Relaxed crystal structures

Cr3NiSi4 (R3), relaxed in r2SCAN:
{"group": "R3", "cell": {"a": 6.505, "c": 7.837}, "sites": [["Ni", "3a", 0, 0, 0.136], ["Cr", "9b", 0.3506, 0.4252, 0.2843], ["Si", "3a", 0, 0, 0.8447], ["Si", "9b", 0.9593, 0.2337, 0.3831]]}

V2NiPtSi2 (Pmn21), relaxed in r2SCAN:
{"group": "Pmn2_1", "cell": {"a": 3.756, "b": 6.057, "c": 7.063}, "sites": [["V", "2a", 0, 0.7683, 0.675], ["V", "2a", 0, 0.2885, 0.8259], ["Pt", "2a", 0, 0.8941, 0.0606], ["Ni", "2a", 0, 0.398, 0.439], ["Si", "2a", 0, 0.5069, 0.1282], ["Si", "2a", 0, 0.0142, 0.3748]]}

V2NiCuSi2 (Pmn21), relaxed in r2SCAN:
{"group": "Pmn2_1", "cell": {"a": 3.479, "b": 6.061, "c": 7.042}, "sites": [["V", "2a", 0, 0.7767, 0.67], ["V", "2a", 0, 0.2753, 0.8538], ["Cu", "2a", 0, 0.8924, 0.0743], ["Ni", "2a", 0, 0.3981, 0.452], ["Si", "2a", 0, 0.5185, 0.1474], ["Si", "2a", 0, 0.027, 0.3765]]}

VNiSi (P-62m), relaxed in r2SCAN:
{"group": "P-62m", "cell": {"a": 5.898, "c": 3.643}, "sites": [["V", "3g", 0.5771, 0, 0.5], ["Ni", "3f", 0.246, 0, 0], ["Si", "2c", "1/3", "2/3", 0], ["Si", "1b", 0, 0, 0.5]]}

V3CoNi2Si3 (Amm2), relaxed in r2SCAN:
{"group": "Amm2", "cell": {"a": 3.628, "b": 10.275, "c": 5.854}, "sites": [["V", "2b", 0.5, 0, 0.577], ["V", "4e", 0.5, 0.2901, 0.713], ["Ni", "4d", 0, 0.1222, 0.8833], ["Co", "2a", 0, 0, 0.2518], ["Si", "4d", 0, 0.3337, 0.0024], ["Si", "2b", 0.5, 0, 0.0065]]}

V3FeNi2Si3 (Amm2), relaxed in r2SCAN:
{"group": "Amm2", "cell": {"a": 3.56, "b": 10.311, "c": 6.005}, "sites": [["V", "2b", 0.5, 0, 0.577], ["V", "4e", 0.5, 0.2944, 0.7162], ["Ni", "4d", 0, 0.1232, 0.8802], ["Fe", "2a", 0, 0, 0.2514], ["Si", "4d", 0, 0.3303, 0.0088], ["Si", "2b", 0.5, 0, -0.0073]]}

V3Co2NiSi3 (Amm2), relaxed in r2SCAN:
{"group": "Amm2", "cell": {"a": 3.639, "b": 10.198, "c": 5.881}, "sites": [["V", "2b", 0.5, 0, 0.578], ["V", "4e", 0.5, 0.2885, 0.7067], ["Co", "4d", 0, 0.1218, 0.8777], ["Ni", "2a", 0, 0, 0.2412], ["Si", "4d", 0, 0.3322, -0.0025], ["Si", "2b", 0.5, 0, 0.9966]]}

V3CoNi2Si3 (Amm2), relaxed in PBEsol:
{"group": "Amm2", "cell": {"a": 3.534, "b": 10.278, "c": 5.866}, "sites": [["V", "2b", 0.5, 0, 0.578], ["V", "4e", 0.5, 0.2904, 0.7099], ["Ni", "4d", 0, 0.1249, 0.879], ["Co", "2a", 0, 0, 0.2521], ["Si", "4d", 0, 0.3342, 0], ["Si", "2b", 0.5, 0, 0.0057]]}

V3CoNi2Si3 (Pnma), relaxed in r2SCAN:
{"group": "Pnma", "cell": {"a": 5.894, "b": 10.882, "c": 6.808}, "sites": [["V", "4c", 0.0273, 0.25, 0.6804], ["V", "8d", 0.0246, 0.5835, 0.6789], ["Co", "4c", 0.1444, 0.25, 0.059], ["Ni", "8d", 0.1474, 0.5844, 0.0606], ["Si", "4c", 0.7683, 0.25, 0.1272], ["Si", "8d", 0.7668, 0.5839, 0.1204]]}

V3CoNi2Si3 (P21/c), relaxed in r2SCAN:
{"group": "P2_1/c", "cell": {"a": 10.829, "b": 6.813, "c": 5.906, "beta": 89.95}, "sites": [["V", "4e", 0.0821, 0.6816, 0.0256], ["V", "4e", 0.4159, 0.6746, 0.0263], ["V", "4e", 0.7518, 0.6774, 0.0244], ["Co", "4e", 0.0834, 0.0609, 0.145], ["Ni", "4e", 0.4175, 0.0589, 0.1466], ["Ni", "4e", 0.7498, 0.0605, 0.1464], ["Si", "4e", 0.0821, 0.1227, 0.7687], ["Si", "4e", 0.4162, 0.1259, 0.7676], ["Si", "4e", 0.7514, 0.1213, 0.7669]]}
